Relaxed structures: I4/mcm TiSb2(110) on Fm-3m NaI(100)

3 cells of TiSb2(110) on 4 of NaI(100), with [1-10] along [011]; the film is strained by +4.0% and −4.4% in the plane and +0.1% along its normal. The learned potential PET-MAD placed the film on the substrate, for up to three pairs of terminations. DFT then relaxed up to 6 Å on each side of the interface, with the rest of the substrate held and the rest of the film rigid, and the same atoms of each slab alone.

The interface (24 I, 24 Na, 36 Sb and 18 Ti atoms), relaxed in r2SCAN+rVV10:
102
Lattice="-9.0239 0 0 -4.512 -9.0239 0 0 0 44.8" pbc="T T F"
I -9.018 -4.513 6.631
I -4.506 -4.513 6.631
I -9.018 -0.001 6.631
I -4.506 -0.001 6.631
Na -11.272 -6.768 6.804
Na -6.761 -6.768 6.804
Na -6.761 -2.256 6.804
Na -2.249 -2.256 6.804
Na -13.524 -9.019 9.841
Na -9.012 -9.019 9.841
Na -9.012 -4.507 9.841
Na -4.5 -4.507 9.841
I -11.277 -6.767 9.907
I -6.765 -6.767 9.907
I -6.765 -2.255 9.907
I -2.253 -2.255 9.907
Na -11.28 -6.768 13.064
Na -6.768 -6.768 13.064
I -9.024 -4.512 13.064
I -4.512 -4.512 13.064
Na -6.768 -2.256 13.064
Na -2.256 -2.256 13.064
I -4.512 0 13.064
I 0 0 13.064
I -11.28 -6.768 16.254
I -6.768 -6.768 16.254
Na -9.024 -4.512 16.254
Na -4.512 -4.512 16.254
I -6.768 -2.256 16.254
I -2.256 -2.256 16.254
Na -4.512 0 16.254
Na 0 0 16.254
Na -11.304 -6.746 19.349
Na -6.755 -6.746 19.35
I -9.029 -4.428 19.375
Na -2.26 -2.233 19.444
I -4.516 -0.041 19.37
I -4.517 -4.421 19.502
Na -6.775 -2.233 19.456
I -9.03 -0.044 19.509
Na -9.039 -8.915 22.447
I -11.212 -6.722 22.354
I -6.853 -6.732 22.354
Na -9.027 -4.538 22.466
Na -4.515 -8.814 22.802
Na -4.527 -4.625 22.782
I -6.772 -2.204 23.137
I -2.271 -2.202 23.168
Sb -4.52 -6.673 25.475
Sb -9.03 -3.988 25.522
Sb -4.523 -0.351 25.509
Ti -2.264 -2.162 26.345
Ti -6.777 -2.162 26.367
Ti -11.362 -8.16 26.637
Ti -6.697 -8.162 26.619
Ti -11.379 -5.186 26.625
Ti -6.693 -5.188 26.644
Sb -9.033 -6.671 27.244
Sb -4.521 -3.554 27.275
Sb -9.032 -0.757 27.266
Sb -10.435 -3.591 28.804
Sb -7.635 -3.592 28.809
Sb -5.919 -0.721 28.809
Sb -3.119 -0.722 28.802
Sb -12.162 -6.662 28.902
Sb -5.904 -6.682 28.902
Sb -9.033 -6.669 30.236
Sb -4.52 -3.631 30.255
Sb -9.035 -0.683 30.254
Ti -11.29 -8.172 31.179
Ti -6.777 -8.172 31.186
Ti -11.289 -5.164 31.186
Ti -6.778 -5.164 31.179
Ti -6.777 -2.156 31.186
Ti -2.266 -2.156 31.179
Sb -4.522 -6.671 32.124
Sb -9.034 -3.663 32.124
Sb -4.522 -0.655 32.124
Sb -10.429 -6.678 33.545
Sb -7.639 -6.662 33.546
Sb -5.917 -3.67 33.545
Sb -3.127 -3.654 33.546
Sb -1.405 -0.662 33.545
Sb -7.639 -0.646 33.546
Sb -4.516 -6.67 34.998
Sb -9.028 -3.662 34.998
Sb -4.516 -0.654 34.998
Ti -11.285 -8.175 35.862
Ti -6.774 -8.176 35.859
Ti -11.286 -5.168 35.859
Ti -6.773 -5.167 35.862
Ti -6.774 -2.16 35.859
Ti -2.261 -2.159 35.862
Sb -9.027 -6.67 36.993
Sb -4.516 -3.662 36.993
Sb -9.027 -0.654 36.993
Sb -12.026 -6.674 38.276
Sb -6.04 -6.675 38.269
Sb -10.552 -3.667 38.269
Sb -7.514 -3.666 38.276
Sb -6.04 -0.659 38.269
Sb -3.002 -0.658 38.276

The strained slab of I4/mcm TiSb2(110) alone (36 Sb and 18 Ti atoms), relaxed in r2SCAN+rVV10:
54
Lattice="-9.0239 0 0 -4.512 -9.0239 0 0 0 25.92" pbc="T T F"
Sb -4.526 -6.664 6.413
Sb -9.037 -3.656 6.413
Sb -4.526 -0.648 6.413
Ti -11.292 -8.169 7.586
Ti -6.783 -8.168 7.587
Ti -11.295 -5.161 7.587
Ti -6.78 -5.161 7.587
Ti -6.784 -2.153 7.587
Ti -2.268 -2.153 7.586
Sb -9.038 -6.661 8.347
Sb -4.526 -3.653 8.347
Sb -9.038 -0.645 8.347
Sb -12.156 -6.663 9.882
Sb -5.917 -6.662 9.881
Sb -10.429 -3.654 9.881
Sb -7.644 -3.655 9.882
Sb -5.918 -0.646 9.881
Sb -3.132 -0.648 9.882
Sb -9.036 -6.663 11.301
Sb -4.524 -3.655 11.301
Sb -9.036 -0.647 11.301
Ti -11.292 -8.166 12.238
Ti -6.78 -8.166 12.244
Ti -11.292 -5.158 12.244
Ti -6.78 -5.158 12.238
Ti -6.78 -2.15 12.244
Ti -2.268 -2.15 12.238
Sb -4.524 -6.664 13.182
Sb -9.036 -3.656 13.182
Sb -4.524 -0.648 13.182
Sb -10.431 -6.672 14.603
Sb -7.641 -6.656 14.604
Sb -5.919 -3.664 14.603
Sb -3.129 -3.648 14.604
Sb -1.407 -0.656 14.603
Sb -7.641 -0.64 14.604
Sb -4.519 -6.664 16.056
Sb -9.031 -3.656 16.056
Sb -4.519 -0.648 16.056
Ti -11.287 -8.169 16.921
Ti -6.777 -8.17 16.917
Ti -11.289 -5.162 16.917
Ti -6.775 -5.161 16.921
Ti -6.777 -2.154 16.917
Ti -2.263 -2.153 16.921
Sb -9.03 -6.663 18.052
Sb -4.518 -3.655 18.052
Sb -9.03 -0.648 18.052
Sb -12.029 -6.668 19.334
Sb -6.042 -6.669 19.327
Sb -10.554 -3.661 19.327
Sb -7.517 -3.66 19.334
Sb -6.042 -0.653 19.327
Sb -3.005 -0.652 19.334

The interface (24 I, 24 Na, 36 Sb and 18 Ti atoms), relaxed in r2SCAN+rVV10:
102
Lattice="-9.0239 0 0 -4.512 -9.0239 0 0 0 46.08" pbc="T T F"
I -9.018 -4.513 6.976
I -4.506 -4.513 6.976
I -9.018 -0.001 6.976
I -4.506 -0.001 6.976
Na -11.272 -6.768 7.149
Na -6.761 -6.768 7.149
Na -6.761 -2.256 7.149
Na -2.249 -2.256 7.149
Na -13.524 -9.019 10.186
Na -9.012 -9.019 10.186
Na -9.012 -4.507 10.186
Na -4.5 -4.507 10.186
I -11.277 -6.767 10.252
I -6.765 -6.767 10.252
I -6.765 -2.255 10.252
I -2.253 -2.255 10.252
Na -11.28 -6.768 13.409
Na -6.768 -6.768 13.409
I -9.024 -4.512 13.409
I -4.512 -4.512 13.409
Na -6.768 -2.256 13.409
Na -2.256 -2.256 13.409
I -4.512 0 13.409
I 0 0 13.409
I -11.28 -6.768 16.599
I -6.768 -6.768 16.599
Na -9.024 -4.512 16.599
Na -4.512 -4.512 16.599
I -6.768 -2.256 16.599
I -2.256 -2.256 16.599
Na -4.512 0 16.599
Na 0 0 16.599
Na -11.274 -6.766 19.723
I -8.992 -9.023 19.772
I -4.532 -9.021 19.773
I -8.997 -4.505 19.776
I -4.526 -4.505 19.777
Na -2.249 -2.275 19.814
Na -6.762 -2.23 19.805
Na -6.762 -6.76 19.856
I -11.263 -6.773 22.808
Na -8.988 -9.018 22.916
Na -4.521 -9.013 22.918
Na -8.999 -4.498 22.93
Na -4.511 -4.499 22.931
I -2.242 -2.312 23.025
I -6.757 -2.177 22.997
I -6.756 -6.745 23.173
Sb -3.745 -0.522 26.345
Sb -9.75 -6.614 26.398
Sb -3.78 -6.648 26.379
Sb -8.261 -3.847 26.359
Sb -5.245 -3.841 26.364
Sb -0.696 -0.554 26.36
Sb -2.23 -4.089 27.722
Sb -6.732 -1.054 27.683
Sb -6.746 -7.153 27.796
Ti -9.091 -2.371 28.715
Ti -4.381 -2.377 28.717
Ti -9.137 -8.397 28.795
Ti -4.353 -8.384 28.807
Ti -8.898 -5.385 28.833
Ti -4.588 -5.378 28.821
Sb -6.74 -3.735 29.64
Sb -2.225 -0.76 29.639
Sb -11.253 -6.731 29.667
Sb -8.141 -6.886 31.143
Sb -5.34 -6.874 31.143
Sb -9.851 -3.825 31.122
Sb -3.628 -3.836 31.117
Sb -8.137 -0.892 31.121
Sb -5.34 -0.879 31.12
Sb -11.249 -6.855 32.542
Sb -6.737 -3.847 32.542
Sb -2.225 -0.839 32.542
Ti -8.993 -8.357 33.487
Ti -4.481 -8.357 33.481
Ti -8.993 -5.349 33.481
Ti -4.481 -5.349 33.487
Ti -8.993 -2.341 33.487
Ti -4.481 -2.341 33.481
Sb -6.737 -6.853 34.442
Sb -2.225 -3.845 34.442
Sb -6.737 -0.837 34.442
Sb -3.617 -6.852 35.815
Sb -9.857 -6.849 35.817
Sb -8.129 -3.844 35.815
Sb -5.345 -3.841 35.817
Sb -3.617 -0.836 35.815
Sb -0.833 -0.833 35.817
Sb -6.737 -6.857 37.433
Sb -2.225 -3.849 37.433
Sb -6.737 -0.841 37.433
Ti -8.992 -8.361 38.096
Ti -4.478 -8.355 38.096
Ti -4.48 -5.353 38.096
Ti -8.989 -5.347 38.096
Ti -8.992 -2.345 38.096
Ti -4.478 -2.339 38.096
Sb -11.248 -6.858 39.135
Sb -6.736 -3.85 39.135
Sb -2.224 -0.842 39.135

The strained slab of I4/mcm TiSb2(110) alone (36 Sb and 18 Ti atoms), relaxed in r2SCAN+rVV10:
54
Lattice="-9.0239 0 0 -4.512 -9.0239 0 0 0 25.92" pbc="T T F"
Sb -9.734 -6.594 6.573
Sb -3.774 -6.618 6.553
Sb -8.28 -3.612 6.554
Sb -5.216 -3.596 6.574
Sb -3.771 -0.583 6.553
Sb -0.704 -0.575 6.573
Sb -6.733 -7.069 7.922
Sb -2.22 -4.056 7.922
Sb -6.731 -1.052 7.918
Ti -9.106 -8.349 8.979
Ti -4.367 -8.35 8.991
Ti -8.881 -5.342 8.991
Ti -4.59 -5.341 8.978
Ti -9.104 -2.335 8.976
Ti -4.367 -2.334 8.988
Sb -11.245 -6.703 9.851
Sb -6.732 -3.697 9.85
Sb -2.221 -0.688 9.85
Sb -8.135 -6.84 11.326
Sb -5.336 -6.825 11.326
Sb -9.848 -3.817 11.326
Sb -3.623 -3.831 11.325
Sb -8.135 -0.825 11.325
Sb -5.336 -0.811 11.326
Sb -11.248 -6.804 12.741
Sb -6.736 -3.796 12.741
Sb -2.224 -0.788 12.741
Ti -8.992 -8.307 13.686
Ti -4.48 -8.307 13.679
Ti -8.992 -5.299 13.679
Ti -4.48 -5.299 13.686
Ti -8.992 -2.291 13.686
Ti -4.48 -2.291 13.679
Sb -6.736 -6.802 14.641
Sb -2.224 -3.794 14.641
Sb -6.736 -0.786 14.641
Sb -9.856 -6.798 16.015
Sb -3.616 -6.801 16.013
Sb -8.128 -3.793 16.013
Sb -5.344 -3.79 16.015
Sb -3.616 -0.785 16.013
Sb -0.832 -0.782 16.015
Sb -6.736 -6.806 17.632
Sb -2.224 -3.798 17.632
Sb -6.736 -0.79 17.632
Ti -8.991 -8.31 18.294
Ti -4.476 -8.304 18.294
Ti -8.988 -5.296 18.294
Ti -4.479 -5.302 18.294
Ti -8.991 -2.294 18.294
Ti -4.476 -2.288 18.294
Sb -11.247 -6.807 19.334
Sb -6.735 -3.8 19.334
Sb -2.223 -0.792 19.334
